Relaxed structures: R-3m KLaS2(10-14) on Pnnm In4Te3(010)

3 cells of KLaS2(10-14) on 2 of In4Te3(010), with [20-2-1] along [001]; the film is strained by +1.4% and +0.1% in the plane and −0.1% along its normal. The learned potential PET-MAD placed the film on the substrate, for up to three pairs of terminations. DFT then relaxed up to 6 Å on each side of the interface, with the rest of the substrate held and the rest of the film rigid, and the same atoms of each slab alone.

The interface (48 In, 18 K, 18 La, 36 S and 36 Te atoms), relaxed in r2SCAN+rVV10:
156
Lattice="8.8999 0 0 0 12.8343 0 0 0 57.6" pbc="T T F"
Te 4.448 8.245 6.647
Te 8.898 8.245 6.647
In 4.447 11.348 7.069
In 8.897 11.348 7.069
In 2.222 8.19 8.406
In 6.672 8.19 8.406
Te 2.225 10.954 9.428
Te 6.675 10.954 9.428
In 2.232 6.761 10.8
In 6.682 6.761 10.8
Te 2.233 1.772 11.198
Te 6.683 1.772 11.198
In 4.448 10.904 11.395
In 8.898 10.904 11.395
Te 0.005 8.155 12.166
Te 4.455 8.155 12.166
In 2.22 4.37 12.32
In 6.67 4.37 12.32
In 0.011 0.576 12.666
In 4.461 0.576 12.666
Te 0 4.62 14.193
Te 4.45 4.62 14.193
Te 2.225 10.923 14.504
Te 6.675 10.923 14.504
In 2.225 7.755 14.576
In 6.675 7.755 14.576
In 0 1.874 15.129
In 4.45 1.874 15.129
In 0 10.96 16.293
In 4.45 10.96 16.293
In 2.225 5.079 16.846
In 6.675 5.079 16.846
Te 2.225 1.911 16.918
Te 6.675 1.911 16.918
Te 0 8.214 17.229
Te 4.45 8.214 17.229
In 0 12.512 18.61
In 4.45 12.512 18.61
In 2.225 8.41 19.099
In 6.675 8.41 19.099
Te 0 4.664 19.266
Te 4.45 4.664 19.266
Te 2.225 11.081 20.045
Te 6.675 11.081 20.045
In 0 1.993 20.212
In 4.45 1.993 20.212
In 2.225 6.095 20.701
In 6.675 6.095 20.701
Te 2.225 1.797 22.082
Te 6.675 1.797 22.082
Te 0 8.328 22.393
Te 4.45 8.328 22.393
In 0 11.496 22.465
In 4.45 11.496 22.465
In 2.225 4.543 23.018
In 6.675 4.543 23.018
In 2.225 8.291 24.182
In 6.675 8.291 24.182
In 0 1.338 24.735
In 4.45 1.338 24.735
Te 0 4.506 24.807
Te 4.45 4.506 24.807
Te 2.225 11.037 25.118
Te 6.675 11.037 25.118
In 2.237 6.991 26.676
In 6.676 7.016 26.684
In 0.001 10.803 26.96
In 4.449 10.801 26.956
Te 2.216 1.9 27.108
Te 6.662 1.887 27.157
In 6.638 4.598 28.15
Te 0.008 8.263 28.13
Te 4.449 8.268 28.137
In 2.186 4.584 28.161
In 0.022 0.401 28.377
In 4.419 0.4 28.368
Te 4.429 4.631 30.096
Te 8.88 4.64 30.063
In 4.394 1.82 30.732
In 8.751 1.849 30.72
Te 6.595 1.406 32.468
Te 2.139 1.667 32.471
In 1.98 4.667 32.787
In 6.264 4.471 32.905
S 4.713 4.215 35.22
K 7.244 10.689 35.452
K 7.295 6.501 35.597
S 4.747 8.495 35.554
La 2.866 1.981 35.721
K 7.293 2.008 35.716
S 0.871 4.216 35.738
La 2.864 6.432 35.721
S 4.744 12.755 35.668
S 0.886 8.515 35.794
La 2.904 10.638 35.785
S 0.874 12.726 35.855
S 2.694 6.346 38.529
S 2.682 2.097 38.56
K 5.171 4.216 38.648
S 2.684 10.617 38.587
La 0.695 4.217 38.663
La 0.675 8.503 38.678
K 5.171 8.507 38.702
La 0.691 12.765 38.696
K 5.16 12.761 38.746
S 7.625 2.089 38.845
S 7.621 6.347 38.819
S 7.624 10.63 38.829
S 0.584 4.211 41.586
S 0.584 8.489 41.586
S 0.584 12.768 41.586
K 3.052 2.077 41.742
La 7.503 2.077 41.742
K 3.052 6.356 41.742
La 7.503 6.355 41.742
K 3.052 10.634 41.742
La 7.503 10.633 41.742
S 5.521 4.221 41.899
S 5.521 8.499 41.899
S 5.521 12.778 41.899
S 7.377 2.072 44.644
S 7.377 6.351 44.644
S 7.377 10.629 44.644
K 0.944 4.217 44.799
La 5.396 4.216 44.8
K 0.944 8.495 44.799
La 5.396 8.494 44.8
K 0.944 12.773 44.799
La 5.396 12.772 44.8
S 3.413 2.082 44.956
S 3.413 6.36 44.956
S 3.413 10.639 44.956
S 5.285 4.219 47.705
S 5.285 8.497 47.705
S 5.285 12.775 47.705
K 7.734 2.079 47.839
K 7.734 6.357 47.839
K 7.734 10.636 47.839
La 3.321 2.08 47.862
La 3.321 6.359 47.862
La 3.321 10.637 47.862
S 1.307 4.219 47.951
S 1.307 8.497 47.951
S 1.307 12.775 47.951
S 3.129 2.081 50.722
La 1.106 4.222 50.745
S 3.129 6.359 50.722
La 1.106 8.501 50.745
S 3.129 10.637 50.722
La 1.106 12.779 50.745
K 5.675 4.22 50.932
K 5.675 8.498 50.932
K 5.675 12.776 50.932
S 8.173 2.079 50.98
S 8.173 6.357 50.98
S 8.173 10.635 50.98

The strained slab of R-3m KLaS2(10-14) alone (18 K, 18 La and 36 S atoms), relaxed in r2SCAN+rVV10:
72
Lattice="8.8999 0 0 0 12.8343 0 0 0 28.8" pbc="T T F"
K 7.222 2.071 6.711
S 4.726 4.209 6.68
K 7.221 6.351 6.715
S 4.726 8.487 6.68
K 7.223 10.627 6.713
S 4.726 12.765 6.679
La 2.884 2.069 6.92
S 0.875 4.208 6.927
La 2.884 6.347 6.92
S 0.875 8.486 6.927
La 2.884 10.626 6.919
S 0.875 12.764 6.927
S 2.666 2.068 9.709
S 2.666 6.346 9.709
S 2.666 10.624 9.709
La 0.658 4.207 9.799
K 5.148 4.207 9.835
La 0.659 8.485 9.8
K 5.152 8.484 9.834
La 0.658 12.763 9.8
K 5.15 12.764 9.834
S 7.603 2.067 9.959
S 7.603 6.346 9.959
S 7.603 10.623 9.959
S 0.572 4.201 12.715
S 0.572 8.479 12.715
S 0.572 12.757 12.715
K 3.04 2.067 12.871
La 7.491 2.066 12.871
K 3.04 6.345 12.871
La 7.491 6.344 12.871
K 3.04 10.623 12.871
La 7.491 10.622 12.871
S 5.509 4.211 13.027
S 5.509 8.489 13.027
S 5.509 12.767 13.027
S 7.365 2.062 15.772
S 7.365 6.34 15.772
S 7.365 10.618 15.772
K 0.933 4.206 15.928
La 5.384 4.205 15.928
K 0.933 8.485 15.928
La 5.384 8.483 15.928
K 0.933 12.763 15.928
La 5.384 12.762 15.928
S 3.401 2.072 16.084
S 3.401 6.35 16.084
S 3.401 10.628 16.084
S 5.273 4.208 18.833
S 5.273 8.487 18.833
S 5.273 12.765 18.833
La 3.309 2.07 18.99
K 7.723 2.069 18.967
La 3.309 6.348 18.99
K 7.723 6.347 18.967
La 3.309 10.627 18.99
K 7.723 10.625 18.967
S 1.295 4.209 19.079
S 1.295 8.487 19.079
S 1.295 12.765 19.079
S 3.117 2.071 21.85
La 1.094 4.212 21.874
S 3.117 6.349 21.85
La 1.094 8.49 21.874
S 3.117 10.627 21.85
La 1.094 12.768 21.874
S 8.162 2.069 22.108
K 5.663 4.209 22.06
S 8.162 6.347 22.108
K 5.663 8.488 22.06
S 8.162 10.625 22.108
K 5.663 12.766 22.06
